Relaxed structures from a DFT study of W on Pt's site in free-standing monolayer 1T-PtSe2

They can include metastable forms and reference structures, such as a clean host or a free molecule. Learned potentials proposed many of the starting structures, and made any amorphous part.

A slab (Pt24Se50W, charge -2, net moment 2 μB), relaxed in r2SCAN+rVV10:
75
Lattice="18.4222 0 0 -9.2111 15.9541 0 0 0 19" pbc="T T F"
Se 1.9 1.098 8.126
Se 16.522 1.097 8.128
Se 9.21 13.761 8.126
Se 5.537 1.075 8.177
Se 9.213 1.068 8.174
Se 12.887 1.075 8.181
Se 0 4.244 8.169
Se 3.7 4.259 8.178
Se 7.375 4.256 8.198
Se 11.053 4.255 8.199
Se 14.723 4.256 8.181
Se -1.843 7.444 8.164
Se 1.84 7.443 8.161
Se 5.534 7.441 8.176
Se 9.213 7.438 8.198
Se 12.893 7.441 8.174
Se -3.685 10.638 8.157
Se -0.001 10.637 8.164
Se 3.686 10.639 8.16
Se 7.373 10.621 8.177
Se 11.049 10.621 8.176
Se -5.535 13.831 8.163
Se -1.844 13.827 8.157
Se 1.843 13.828 8.164
Se 5.536 13.832 8.169
W 0 0.001 9.5
Pt 3.698 -0.001 9.499
Pt 7.374 -0.002 9.499
Pt 11.049 0 9.504
Pt 14.725 0 9.503
Pt -1.849 3.201 9.503
Pt 1.851 3.203 9.501
Pt 5.524 3.189 9.512
Pt 9.214 3.182 9.517
Pt 12.9 3.188 9.517
Pt -3.687 6.385 9.504
Pt 0.002 6.377 9.49
Pt 3.688 6.385 9.501
Pt 7.364 6.385 9.518
Pt 11.063 6.384 9.517
Pt -5.523 9.569 9.498
Pt -1.85 9.569 9.485
Pt 1.849 9.569 9.484
Pt 5.525 9.568 9.501
Pt 9.211 9.576 9.512
Pt -7.361 12.752 9.498
Pt -3.688 12.765 9.485
Pt -0.001 12.772 9.485
Pt 3.689 12.764 9.49
Pt 7.363 12.75 9.5
Se 3.676 2.121 10.833
Se 7.37 2.125 10.838
Se 11.057 2.126 10.845
Se 14.749 2.12 10.839
Se -1.835 5.331 10.825
Se 1.84 5.331 10.824
Se 5.528 5.314 10.842
Se 9.214 5.316 10.838
Se 12.898 5.315 10.846
Se -3.68 8.512 10.828
Se 0.001 8.514 10.804
Se 3.679 8.512 10.826
Se 7.372 8.511 10.841
Se 11.056 8.509 10.838
Se -5.51 11.698 10.821
Se -1.841 11.7 10.803
Se 1.838 11.697 10.803
Se 5.514 11.696 10.823
Se 9.213 11.71 10.833
Se -3.674 14.878 10.821
Se -0.001 14.885 10.829
Se 3.677 14.878 10.825
Se 0.002 2.192 10.874
Se -7.312 14.858 10.872
Se 7.314 14.857 10.874

A slab (Pt24Se50W, charge -2, net moment 2 μB), relaxed in HSE06:
75
Lattice="18.4601 0 0 -9.23 15.9869 0 0 0 19" pbc="T T F"
Se 1.916 1.106 8.146
Se 16.546 1.107 8.144
Se 9.231 13.776 8.145
Se 5.55 1.078 8.198
Se 9.229 1.07 8.194
Se 12.911 1.078 8.196
Se 0.001 4.254 8.194
Se 3.708 4.267 8.199
Se 7.387 4.265 8.222
Se 11.072 4.265 8.221
Se 14.753 4.268 8.199
Se -1.844 7.459 8.181
Se 1.846 7.459 8.182
Se 5.541 7.458 8.196
Se 9.23 7.457 8.222
Se 12.918 7.458 8.198
Se 7.389 10.642 8.197
Se 11.072 10.642 8.2
Se -3.691 10.661 8.182
Se 0.001 10.659 8.187
Se 3.69 10.66 8.181
Se -5.545 13.859 8.194
Se -1.847 13.855 8.183
Se 1.847 13.853 8.18
Se 5.546 13.859 8.19
W -0.001 0 9.499
Pt 3.708 0 9.501
Pt 7.389 0.001 9.501
Pt 11.071 0.001 9.499
Pt 14.752 0 9.498
Pt -1.854 3.211 9.5
Pt 1.854 3.211 9.502
Pt 5.537 3.196 9.513
Pt 9.23 3.188 9.517
Pt 12.924 3.196 9.511
Pt -3.693 6.4 9.501
Pt 0 6.393 9.489
Pt 3.695 6.399 9.501
Pt 7.376 6.399 9.517
Pt 11.083 6.399 9.517
Pt -5.534 9.588 9.502
Pt -1.855 9.587 9.485
Pt 1.854 9.587 9.485
Pt 5.536 9.588 9.5
Pt 9.23 9.595 9.512
Pt -7.376 12.776 9.501
Pt -3.694 12.79 9.49
Pt 0.001 12.799 9.484
Pt 3.694 12.791 9.488
Pt 7.376 12.776 9.498
Se 3.685 2.127 10.808
Se 7.382 2.133 10.821
Se 11.079 2.134 10.819
Se 14.775 2.127 10.806
Se -1.841 5.345 10.804
Se 1.841 5.346 10.803
Se 5.537 5.328 10.821
Se 9.231 5.33 10.816
Se 12.921 5.327 10.819
Se -3.689 8.528 10.808
Se 0 8.53 10.78
Se 3.689 8.528 10.806
Se 7.388 8.527 10.82
Se 11.073 8.527 10.821
Se -5.522 11.72 10.804
Se -1.842 11.721 10.78
Se 1.843 11.722 10.779
Se 5.523 11.72 10.801
Se 9.229 11.733 10.807
Se -3.68 14.909 10.803
Se 0 14.917 10.804
Se 3.681 14.91 10.8
Se 0 2.211 10.856
Se -7.315 14.882 10.855
Se 7.314 14.881 10.853

A slab (Pt24Se50W, charge +2), relaxed in HSE06:
75
Lattice="18.4601 0 0 -9.23 15.9869 0 0 0 19" pbc="T T F"
Se 9.302 13.788 7.867
Se 1.776 1.049 8.112
Se 16.724 0.943 8.236
Se 5.435 1.03 8.224
Se 9.208 1.044 8.202
Se 12.965 1.037 8.222
Se 14.817 4.227 8.213
Se 0 4.25 8.18
Se 3.683 4.281 8.176
Se 7.367 4.26 8.184
Se 11.093 4.252 8.189
Se -1.827 7.46 8.215
Se 1.851 7.475 8.214
Se 5.535 7.503 8.211
Se 9.24 7.48 8.177
Se 12.947 7.474 8.205
Se -3.677 10.67 8.219
Se 0.009 10.659 8.234
Se 3.702 10.679 8.217
Se 7.405 10.729 8.191
Se 11.09 10.728 8.202
Se -1.862 13.835 8.222
Se 1.859 13.841 8.226
Se -5.54 13.859 8.186
Se 5.566 13.885 8.195
Pt 7.342 0.001 9.5
Pt 11.079 0.004 9.504
Pt 14.805 -0.002 9.542
Pt -1.794 3.12 9.5
Pt 1.842 3.174 9.455
Pt 5.52 3.192 9.483
Pt 9.227 3.195 9.483
Pt 12.941 3.186 9.501
Pt -3.672 6.372 9.502
Pt 0.011 6.38 9.504
Pt 3.698 6.402 9.504
Pt 7.389 6.402 9.482
Pt 11.087 6.392 9.484
Pt -5.539 9.606 9.503
Pt -1.84 9.588 9.524
Pt 1.86 9.6 9.526
Pt 5.569 9.635 9.508
Pt 9.245 9.611 9.48
Pt -3.706 12.793 9.526
Pt 0.001 12.795 9.526
Pt 3.717 12.809 9.523
Pt -7.415 12.855 9.5
Pt 7.456 12.867 9.476
W -8.972 15.564 9.497
Pt -5.632 15.969 9.526
Se 0.064 1.983 10.762
Se 3.66 2.129 10.806
Se 7.37 2.139 10.791
Se 11.074 2.141 10.793
Se 14.793 2.129 10.82
Se -1.828 5.273 10.79
Se 1.859 5.283 10.781
Se 5.554 5.316 10.782
Se 9.235 5.327 10.775
Se 12.925 5.317 10.791
Se -3.706 8.517 10.801
Se 0.011 8.511 10.819
Se 3.732 8.541 10.807
Se 7.42 8.537 10.785
Se 11.068 8.525 10.787
Se -1.859 11.731 10.83
Se 1.869 11.744 10.825
Se 9.239 11.735 10.816
Se -5.597 11.753 10.801
Se 5.633 11.802 10.782
Se -3.756 14.946 10.813
Se 3.697 14.945 10.827
Se -0.024 14.951 10.798
Se 7.449 14.983 10.883
Se -7.352 14.832 11.133

A slab (Pt24Se50W, charge +1, net moment 1 μB), relaxed in HSE06:
75
Lattice="18.4601 0 0 -9.23 15.9869 0 0 0 19" pbc="T T F"
Se 9.235 13.718 7.933
Se 1.834 0.983 8.325
Se 16.634 0.982 8.327
Se 5.528 1.058 8.343
Se 9.235 1.066 8.332
Se 12.941 1.058 8.347
Se 0.003 4.218 8.325
Se 3.68 4.251 8.338
Se 7.381 4.274 8.328
Se 11.088 4.273 8.331
Se 14.788 4.251 8.342
Se -1.839 7.452 8.342
Se 1.845 7.452 8.339
Se 5.531 7.486 8.343
Se 9.235 7.485 8.317
Se 12.938 7.486 8.347
Se -3.682 10.668 8.341
Se 3.69 10.669 8.339
Se 7.385 10.719 8.312
Se 11.084 10.718 8.313
Se -5.515 13.885 8.318
Se 5.523 13.886 8.32
Se 0.003 10.652 8.354
Se -1.843 13.843 8.357
Se 1.851 13.844 8.358
W 9.234 15.515 9.536
Pt 7.39 0.004 9.64
Pt 11.079 0.004 9.642
Pt 1.834 3.129 9.62
Pt 16.634 3.129 9.622
Pt 5.54 3.198 9.634
Pt 9.234 3.207 9.627
Pt 12.929 3.198 9.638
Pt -3.683 6.385 9.642
Pt 0.004 6.362 9.629
Pt 3.691 6.385 9.638
Pt 7.387 6.41 9.625
Pt 11.081 6.409 9.628
Pt -5.547 9.624 9.633
Pt -1.844 9.584 9.646
Pt 1.851 9.584 9.644
Pt 5.555 9.624 9.631
Pt 9.234 9.625 9.605
Pt -3.693 12.798 9.65
Pt 3.701 12.798 9.65
Pt -7.419 12.869 9.584
Pt 7.427 12.869 9.584
Pt 0.004 12.786 9.658
Pt -5.524 15.984 9.666
Pt 5.533 15.984 9.67
Se 0.005 1.952 10.863
Se 3.696 2.129 10.947
Se 7.392 2.139 10.933
Se 11.075 2.139 10.936
Se -1.837 5.275 10.92
Se 1.847 5.276 10.918
Se 5.55 5.33 10.93
Se 9.233 5.341 10.922
Se 12.917 5.33 10.934
Se -3.71 8.534 10.937
Se 0.005 8.499 10.937
Se 3.718 8.533 10.933
Se 7.409 8.551 10.918
Se 11.058 8.552 10.92
Se -5.61 11.79 10.905
Se 5.618 11.789 10.905
Se 9.235 11.764 10.911
Se 0.004 14.93 10.947
Se 14.773 2.129 10.95
Se -1.854 11.72 10.955
Se 1.862 11.719 10.954
Se -3.673 14.929 10.962
Se 3.681 14.928 10.964
Se -7.336 14.923 11.065
Se 7.348 14.925 11.067

A slab (Pt24Se50W, charge +1, net moment 1 μB), relaxed in HSE06:
75
Lattice="18.4601 0 0 -9.23 15.9869 0 0 0 19" pbc="T T F"
Se 1.865 1.097 7.934
Se 9.206 13.812 7.933
Se 7.381 4.244 8.05
Se 3.694 4.273 8.042
Se 9.239 7.463 8.05
Se 7.37 10.64 8.04
Se 5.443 1.027 8.098
Se 9.213 1.044 8.066
Se 12.97 1.035 8.08
Se 16.771 0.969 8.138
Se 11.099 4.243 8.064
Se 14.814 4.226 8.082
Se 0.004 4.255 8.054
Se -1.841 7.462 8.071
Se 1.843 7.461 8.072
Se 5.53 7.458 8.059
Se 12.928 7.476 8.067
Se 3.683 10.649 8.071
Se -3.702 10.682 8.083
Se -0.009 10.656 8.082
Se 11.057 10.75 8.097
Se -1.878 13.843 8.083
Se 1.841 13.84 8.07
Se 5.54 13.846 8.052
Se -5.573 13.868 8.089
Pt 1.854 3.197 9.334
Pt 7.388 6.386 9.347
Pt 7.382 12.772 9.333
Pt 3.603 -0.001 9.417
Pt -1.794 3.141 9.38
Pt 5.529 3.19 9.354
Pt 9.237 3.185 9.356
Pt 12.951 3.174 9.371
Pt -0.001 6.385 9.369
Pt 3.69 6.39 9.366
Pt 11.084 6.385 9.357
Pt 14.775 6.378 9.362
Pt -1.859 9.592 9.377
Pt 1.838 9.59 9.379
Pt 5.534 9.585 9.365
Pt 9.226 9.594 9.354
Pt 12.901 9.613 9.37
Pt -3.72 12.799 9.396
Pt -0.012 12.79 9.376
Pt 3.693 12.785 9.367
Pt 11.026 12.857 9.417
Pt -1.88 15.985 9.37
Pt 1.857 15.979 9.361
Pt 5.606 15.959 9.379
W -8.82 15.743 9.463
Se 5.549 5.314 10.648
Se 9.237 5.318 10.649
Se 7.396 8.515 10.647
Se 0.065 2.068 10.675
Se 7.379 2.134 10.663
Se 11.087 2.124 10.66
Se 14.807 2.101 10.675
Se 3.675 2.155 10.684
Se -1.844 5.301 10.662
Se 1.846 5.304 10.66
Se 12.929 5.313 10.66
Se -3.72 8.522 10.658
Se -0.013 8.517 10.676
Se 3.692 8.519 10.674
Se 11.065 8.52 10.662
Se -5.593 11.745 10.689
Se -1.868 11.73 10.686
Se 1.841 11.729 10.675
Se 5.553 11.726 10.658
Se 9.194 11.717 10.683
Se -3.744 14.948 10.689
Se -0.016 14.938 10.657
Se 3.711 14.923 10.661
Se 7.464 14.885 10.673
Se -7.264 14.845 11.067

A slab (Pt24Se50W, net moment 2 μB), relaxed in HSE06:
75
Lattice="18.4601 0 0 -9.23 15.9869 0 0 0 19" pbc="T T F"
Se 16.589 1.207 8.002
Se 9.167 13.775 8.147
Se 1.79 1.047 8.215
Se 9.271 1.048 8.209
Se 13.028 1.04 8.213
Se 5.533 1.052 8.207
Se 3.68 4.243 8.204
Se 7.387 4.238 8.202
Se 11.089 4.249 8.189
Se 0.012 4.3 8.186
Se 14.756 4.311 8.162
Se 5.537 7.44 8.194
Se 9.229 7.442 8.19
Se -1.845 7.486 8.202
Se 1.847 7.472 8.207
Se 12.918 7.477 8.192
Se 7.377 10.634 8.203
Se -3.697 10.671 8.201
Se 0.007 10.671 8.206
Se 3.699 10.664 8.217
Se 11.07 10.656 8.197
Se 5.582 13.834 8.216
Se -5.561 13.861 8.199
Se -1.839 13.859 8.199
Se 1.882 13.854 8.203
Pt 3.657 0 9.501
Pt 7.395 0 9.501
Pt 11.141 0 9.501
Pt 14.899 0 9.5
W 18.175 0 9.499
Pt 1.819 3.192 9.509
Pt 5.53 3.183 9.506
Pt 9.245 3.185 9.501
Pt 12.95 3.197 9.482
Pt -1.854 3.257 9.457
Pt -3.694 6.42 9.496
Pt 0 6.415 9.507
Pt 3.686 6.381 9.501
Pt 7.385 6.374 9.497
Pt 11.081 6.387 9.49
Pt -5.544 9.606 9.502
Pt -1.845 9.613 9.506
Pt 1.851 9.6 9.512
Pt 5.536 9.567 9.507
Pt 9.23 9.572 9.496
Pt 7.377 12.73 9.545
Pt -3.7 12.804 9.497
Pt 0.015 12.802 9.501
Pt 3.72 12.79 9.519
Pt 11.049 12.795 9.493
Se 3.669 2.126 10.802
Se 7.391 2.128 10.803
Se 11.112 2.132 10.798
Se 14.812 2.153 10.785
Se 1.84 5.33 10.805
Se 5.533 5.316 10.801
Se 9.237 5.316 10.796
Se 12.929 5.323 10.785
Se -1.852 5.352 10.799
Se -3.692 8.547 10.809
Se -0.001 8.545 10.813
Se 3.688 8.51 10.81
Se 7.385 8.501 10.801
Se 11.077 8.515 10.796
Se -5.55 11.744 10.798
Se -1.843 11.749 10.8
Se 1.859 11.738 10.813
Se 5.527 11.676 10.84
Se 9.242 11.688 10.816
Se -7.44 14.94 10.786
Se -3.697 14.935 10.795
Se 0.041 14.939 10.793
Se 3.798 14.947 10.789
Se -0.064 2.21 10.853
Se 7.359 14.78 10.998

A slab (Pt24Se50W, net moment 2 μB), relaxed in HSE06:
75
Lattice="18.4601 0 0 -9.23 15.9869 0 0 0 19" pbc="T T F"
Se 9.132 13.754 8.003
Se 1.958 1.047 8.147
Se 16.667 1.022 8.214
Se 5.571 1.065 8.202
Se 9.258 1.068 8.191
Se 12.956 1.059 8.201
Se 0.019 4.235 8.201
Se 3.707 4.253 8.199
Se 7.411 4.266 8.188
Se 11.107 4.273 8.198
Se 14.794 4.261 8.205
Se 1.849 7.444 8.205
Se 5.536 7.443 8.194
Se -1.841 7.459 8.201
Se 9.247 7.473 8.188
Se 12.929 7.499 8.208
Se 3.68 10.639 8.204
Se 7.359 10.618 8.164
Se -3.697 10.683 8.204
Se -0.003 10.651 8.209
Se 11.057 10.755 8.213
Se 1.847 13.843 8.206
Se 5.512 13.84 8.186
Se -5.53 13.897 8.216
Se -1.843 13.851 8.216
Pt 3.757 0.017 9.544
Pt 7.417 0.005 9.505
Pt -1.818 3.161 9.5
Pt 1.865 3.166 9.495
Pt 5.566 3.201 9.495
Pt 9.259 3.202 9.493
Pt 12.95 3.192 9.502
Pt -3.686 6.398 9.501
Pt 0.003 6.374 9.499
Pt 3.695 6.377 9.505
Pt 7.4 6.396 9.49
Pt 11.091 6.408 9.499
Pt -5.559 9.641 9.501
Pt -1.853 9.592 9.503
Pt 1.839 9.576 9.509
Pt 5.528 9.571 9.498
Pt 9.228 9.61 9.483
Pt 7.347 12.746 9.458
Pt -3.695 12.807 9.52
Pt 0.002 12.784 9.513
Pt 3.685 12.773 9.508
Pt -7.437 12.895 9.501
W -9.077 15.734 9.496
Pt 1.871 15.982 9.497
Pt 5.566 15.96 9.507
Se 0.022 2.069 10.787
Se 7.418 2.139 10.798
Se 11.1 2.128 10.797
Se 14.794 2.108 10.8
Se 3.729 2.153 10.816
Se -1.845 5.311 10.796
Se 1.846 5.302 10.801
Se 5.559 5.328 10.796
Se 9.249 5.334 10.793
Se 12.932 5.33 10.801
Se -3.717 8.546 10.795
Se -0.013 8.51 10.804
Se 3.686 8.509 10.812
Se 7.398 8.528 10.786
Se 11.069 8.55 10.798
Se -1.854 11.722 10.815
Se 1.841 11.708 10.815
Se 5.532 11.7 10.801
Se 9.201 11.745 10.786
Se -5.602 11.796 10.789
Se -3.635 14.929 10.839
Se 0.027 14.921 10.808
Se 3.705 14.91 10.803
Se 7.358 14.822 10.852
Se -7.241 14.963 10.997

A slab (Pt24Se50W, charge -1, net moment 3 μB), relaxed in HSE06:
75
Lattice="18.4601 0 0 -9.23 15.9869 0 0 0 19" pbc="T T F"
Se 1.92 1.1 8.145
Se 16.548 1.1 8.145
Se 9.234 13.767 8.146
Se 5.556 1.066 8.191
Se 9.235 1.066 8.193
Se 12.913 1.065 8.192
Se 0.004 4.259 8.204
Se 3.708 4.265 8.193
Se 7.393 4.26 8.199
Se 11.075 4.259 8.199
Se 14.76 4.264 8.193
Se 5.548 7.45 8.195
Se 9.234 7.448 8.2
Se 12.92 7.449 8.194
Se -1.844 7.451 8.195
Se 1.853 7.452 8.196
Se -3.691 10.649 8.194
Se 3.699 10.649 8.196
Se 7.387 10.636 8.194
Se 11.081 10.635 8.193
Se 0.005 10.65 8.189
Se -5.532 13.847 8.202
Se 5.54 13.847 8.204
Se -1.841 13.851 8.193
Se 1.85 13.851 8.194
Pt -1.849 3.203 9.5
Pt 1.857 3.203 9.5
Pt 5.544 3.191 9.498
Pt 9.234 3.191 9.503
Pt 12.925 3.191 9.498
Pt -3.689 6.39 9.499
Pt 0.004 6.389 9.501
Pt 3.697 6.39 9.5
Pt 7.389 6.387 9.504
Pt 11.08 6.387 9.504
Pt -5.532 9.582 9.499
Pt -1.841 9.585 9.495
Pt 1.85 9.585 9.495
Pt 5.541 9.582 9.501
Pt 9.234 9.583 9.5
Pt -7.372 12.769 9.499
Pt -3.686 12.781 9.499
Pt 0.004 12.782 9.494
Pt 3.695 12.782 9.5
Pt 7.381 12.769 9.501
W -9.226 15.979 9.5
Pt -5.519 15.98 9.498
Pt -1.839 15.98 9.498
Pt 1.847 15.98 9.498
Pt 5.527 15.98 9.499
Se 3.699 2.126 10.795
Se 7.388 2.121 10.803
Se 11.08 2.121 10.803
Se 14.769 2.126 10.796
Se -1.843 5.337 10.807
Se 1.851 5.337 10.807
Se 5.539 5.323 10.804
Se 9.234 5.321 10.809
Se 12.929 5.323 10.804
Se -3.681 8.523 10.805
Se 0.004 8.525 10.8
Se 3.689 8.523 10.806
Se 7.385 8.52 10.805
Se 11.083 8.521 10.804
Se -5.521 11.708 10.806
Se -1.837 11.714 10.798
Se 1.845 11.714 10.8
Se 5.529 11.708 10.808
Se 9.235 11.714 10.797
Se -3.674 14.908 10.804
Se 0.004 14.907 10.804
Se 3.682 14.908 10.806
Se 0.004 2.206 10.855
Se -7.309 14.874 10.854
Se 7.317 14.874 10.855

A slab (Pt24Se50W, charge +2), relaxed in rev-vdW-DF2:
75
Lattice="18.5935 0 0 -9.2967 16.1024 0 0 0 19" pbc="T T F"
Se 9.354 13.87 7.852
Se 1.783 1.045 8.102
Se 16.848 0.94 8.218
Se 5.473 1.037 8.201
Se 13.055 1.046 8.199
Se 9.273 1.053 8.177
Se -0.005 4.272 8.155
Se 3.703 4.304 8.153
Se 7.415 4.288 8.165
Se 11.169 4.281 8.17
Se 14.919 4.252 8.191
Se -1.846 7.507 8.185
Se 1.859 7.523 8.185
Se 5.569 7.549 8.19
Se 9.301 7.531 8.16
Se 13.034 7.522 8.183
Se -3.711 10.744 8.188
Se 0.005 10.733 8.2
Se 3.726 10.754 8.187
Se 7.452 10.797 8.17
Se 11.163 10.799 8.181
Se -1.881 13.935 8.19
Se 1.871 13.941 8.195
Se -5.588 13.96 8.158
Se 5.603 13.988 8.167
Pt 7.39 -0.002 9.495
Pt 11.157 0.002 9.5
Pt -1.809 3.134 9.501
Pt 1.848 3.188 9.456
Pt 5.552 3.209 9.485
Pt 9.288 3.216 9.486
Pt 13.03 3.206 9.503
Pt -3.703 6.413 9.501
Pt 0.006 6.421 9.499
Pt 3.717 6.441 9.503
Pt 7.436 6.445 9.487
Pt 11.162 6.436 9.489
Pt -5.585 9.674 9.501
Pt -1.858 9.654 9.514
Pt 1.868 9.666 9.517
Pt 5.604 9.702 9.507
Pt 9.306 9.679 9.484
Pt -3.738 12.883 9.518
Pt -0.003 12.885 9.516
Pt 3.742 12.899 9.518
Pt -7.478 12.953 9.5
Pt 7.509 12.96 9.472
W -9.045 15.664 9.5
Pt -5.68 16.079 9.529
Pt 5.612 16.096 9.545
Se 0.059 1.981 10.782
Se 3.678 2.142 10.835
Se 7.417 2.15 10.816
Se 14.897 2.141 10.847
Se 11.149 2.152 10.818
Se -1.845 5.308 10.811
Se 1.864 5.319 10.804
Se 5.585 5.35 10.808
Se 9.297 5.363 10.803
Se 13.016 5.353 10.817
Se -3.734 8.576 10.819
Se 0.005 8.57 10.833
Se 3.749 8.598 10.827
Se 7.467 8.597 10.812
Se 11.145 8.587 10.813
Se -5.637 11.835 10.819
Se -1.875 11.813 10.843
Se 1.876 11.824 10.838
Se 9.299 11.82 10.842
Se 5.663 11.882 10.801
Se -3.779 15.047 10.832
Se 3.718 15.048 10.85
Se -0.025 15.054 10.814
Se 7.501 15.081 10.899
Se -7.392 14.936 11.148

A slab (Pt24Se50W, charge +1, net moment 1 μB), relaxed in rev-vdW-DF2:
75
Lattice="18.5935 0 0 -9.2967 16.1024 0 0 0 19" pbc="T T F"
Se 1.881 1.111 7.915
Se 9.275 13.918 7.917
Se 0.008 4.291 8.033
Se 3.724 4.313 8.031
Se 7.438 4.281 8.042
Se 9.309 7.521 8.043
Se 7.424 10.721 8.032
Se 5.585 13.95 8.033
Se 5.487 1.043 8.084
Se 13.07 1.047 8.066
Se 16.909 0.972 8.112
Se 9.285 1.058 8.055
Se 11.183 4.279 8.055
Se 14.925 4.26 8.066
Se -1.852 7.519 8.054
Se 1.86 7.521 8.059
Se 5.574 7.517 8.052
Se 13.023 7.532 8.056
Se -0.007 10.739 8.066
Se 3.714 10.731 8.058
Se -3.728 10.762 8.065
Se 11.137 10.828 8.085
Se -1.888 13.949 8.064
Se 1.86 13.947 8.054
Se -5.611 13.974 8.065
Pt 1.87 3.226 9.341
Pt 7.438 12.87 9.341
Pt 3.621 0.002 9.421
Pt 7.405 0.004 9.377
Pt -1.797 3.161 9.381
Pt 5.57 3.217 9.367
Pt 9.307 3.213 9.371
Pt 13.051 3.2 9.381
Pt -3.707 6.426 9.37
Pt 0.002 6.435 9.376
Pt 3.719 6.442 9.379
Pt 7.444 6.437 9.364
Pt 11.168 6.435 9.372
Pt -1.87 9.666 9.382
Pt 1.854 9.665 9.388
Pt 5.577 9.661 9.379
Pt 9.296 9.67 9.368
Pt 12.997 9.687 9.378
Pt -3.746 12.897 9.399
Pt -0.01 12.889 9.382
Pt 3.725 12.883 9.375
Pt 11.106 12.965 9.423
W -8.855 15.849 9.435
Pt 1.878 16.1 9.369
Pt 5.661 16.078 9.38
Se 0.072 2.059 10.685
Se 11.174 2.143 10.695
Se 14.926 2.117 10.703
Se 3.699 2.174 10.717
Se 7.434 2.153 10.698
Se -1.852 5.336 10.689
Se 1.859 5.355 10.697
Se 5.59 5.357 10.686
Se 9.308 5.361 10.688
Se 13.028 5.354 10.695
Se -3.742 8.587 10.687
Se -0.012 8.584 10.706
Se 3.719 8.588 10.711
Se 7.452 8.583 10.686
Se 11.15 8.587 10.698
Se -5.63 11.835 10.715
Se -1.88 11.82 10.714
Se 1.857 11.821 10.705
Se 5.589 11.816 10.697
Se 9.263 11.813 10.718
Se 3.75 15.038 10.689
Se 7.55 15.011 10.684
Se -3.768 15.061 10.714
Se -0.011 15.05 10.687
Se -7.307 14.954 11.085

A slab (Pt24Se50W, net moment 2 μB), relaxed in rev-vdW-DF2:
75
Lattice="18.5935 0 0 -9.2967 16.1024 0 0 0 19" pbc="T T F"
Se 9.195 13.86 7.966
Se 1.93 1.034 8.14
Se 7.404 10.699 8.144
Se 16.819 1.002 8.207
Se 5.605 1.081 8.176
Se 9.318 1.079 8.169
Se 13.042 1.07 8.177
Se 0.011 4.258 8.176
Se 3.721 4.281 8.181
Se 7.456 4.298 8.169
Se 11.182 4.303 8.18
Se 14.901 4.283 8.187
Se -1.862 7.509 8.173
Se 1.854 7.497 8.178
Se 5.569 7.498 8.174
Se 9.307 7.529 8.168
Se 13.016 7.551 8.188
Se -0.013 10.728 8.181
Se 3.699 10.717 8.178
Se -3.735 10.762 8.177
Se 11.127 10.84 8.194
Se 1.853 13.946 8.179
Se 5.544 13.944 8.153
Se -5.583 14.002 8.187
Se -1.867 13.954 8.188
Pt 3.771 0.019 9.547
Pt 7.462 0.007 9.502
Pt -1.828 3.167 9.501
Pt 1.867 3.182 9.498
Pt 5.596 3.224 9.499
Pt 9.319 3.226 9.497
Pt 13.039 3.213 9.506
Pt -3.718 6.44 9.501
Pt -0.005 6.417 9.495
Pt 3.712 6.423 9.505
Pt 7.445 6.445 9.494
Pt 11.165 6.455 9.503
Pt 1.843 9.646 9.504
Pt 5.56 9.643 9.498
Pt -5.609 9.714 9.5
Pt -1.876 9.661 9.497
Pt 9.286 9.683 9.485
Pt 7.395 12.845 9.454
Pt -3.732 12.902 9.515
Pt -0.008 12.877 9.507
Pt 3.706 12.868 9.502
Pt -7.511 13.01 9.5
W -9.116 15.791 9.499
Pt 1.879 16.099 9.496
Pt 5.608 16.077 9.503
Se 0.021 2.038 10.795
Se 11.174 2.143 10.823
Se 14.901 2.12 10.826
Se 3.746 2.17 10.848
Se 7.463 2.154 10.823
Se -1.863 5.34 10.815
Se 1.85 5.343 10.825
Se 5.59 5.368 10.822
Se 9.309 5.375 10.82
Se 13.021 5.367 10.828
Se -3.751 8.607 10.813
Se -0.021 8.571 10.821
Se 3.703 8.573 10.832
Se 7.443 8.593 10.812
Se 11.141 8.615 10.823
Se -1.877 11.807 10.832
Se 1.846 11.795 10.831
Se 5.558 11.789 10.825
Se 9.259 11.836 10.813
Se -5.654 11.886 10.805
Se 0.018 15.029 10.827
Se 3.729 15.02 10.82
Se 7.438 14.948 10.86
Se -3.671 15.04 10.857
Se -7.305 15.069 11.034

A slab (Pt24Se50W, charge -1, net moment 3 μB), relaxed in rev-vdW-DF2:
75
Lattice="18.5935 0 0 -9.2967 16.1024 0 0 0 19" pbc="T T F"
Se 1.9 1.097 8.127
Se 16.694 1.098 8.126
Se 9.296 13.908 8.126
Se 5.585 1.079 8.172
Se 9.296 1.079 8.172
Se 13.009 1.078 8.171
Se 0 4.296 8.175
Se 3.726 4.298 8.173
Se 7.44 4.295 8.176
Se 11.153 4.295 8.175
Se 14.867 4.298 8.171
Se -1.861 7.512 8.172
Se 1.861 7.512 8.172
Se 5.582 7.511 8.173
Se 9.297 7.512 8.175
Se 13.011 7.512 8.172
Se -3.722 10.735 8.172
Se 0 10.735 8.17
Se 3.721 10.735 8.172
Se 7.438 10.726 8.171
Se 11.156 10.726 8.172
Se -5.577 13.955 8.174
Se -1.861 13.958 8.173
Se 1.861 13.958 8.172
Se 5.577 13.955 8.173
W 0 0 9.499
Pt 3.725 0 9.5
Pt 7.438 0 9.5
Pt 11.156 0 9.499
Pt 14.869 0 9.499
Pt -1.863 3.227 9.5
Pt 1.863 3.227 9.501
Pt 5.576 3.22 9.5
Pt 9.297 3.22 9.503
Pt 13.017 3.219 9.499
Pt -3.719 6.441 9.499
Pt 0 6.44 9.5
Pt 3.719 6.441 9.5
Pt 7.437 6.441 9.503
Pt 11.156 6.441 9.503
Pt -5.578 9.661 9.5
Pt -1.859 9.662 9.496
Pt 1.859 9.662 9.496
Pt 5.578 9.661 9.499
Pt 9.297 9.663 9.5
Pt -7.434 12.876 9.5
Pt -3.72 12.883 9.5
Pt 0 12.882 9.496
Pt 3.72 12.883 9.499
Pt 7.434 12.876 9.499
Se 3.72 2.148 10.826
Se 7.436 2.144 10.827
Se 11.158 2.144 10.826
Se 14.873 2.147 10.825
Se -1.859 5.377 10.827
Se 1.859 5.377 10.828
Se 5.575 5.368 10.827
Se 9.297 5.367 10.829
Se 13.018 5.367 10.826
Se -3.714 8.59 10.826
Se 0 8.591 10.824
Se 3.714 8.591 10.826
Se 7.436 8.59 10.827
Se 11.158 8.59 10.827
Se -5.57 11.804 10.828
Se -1.857 11.807 10.824
Se 1.857 11.807 10.823
Se 5.57 11.804 10.827
Se 9.297 11.807 10.825
Se -3.711 15.024 10.828
Se 0 15.024 10.826
Se 3.711 15.024 10.826
Se 0 2.195 10.874
Se -7.395 15.005 10.874
Se 7.396 15.005 10.873
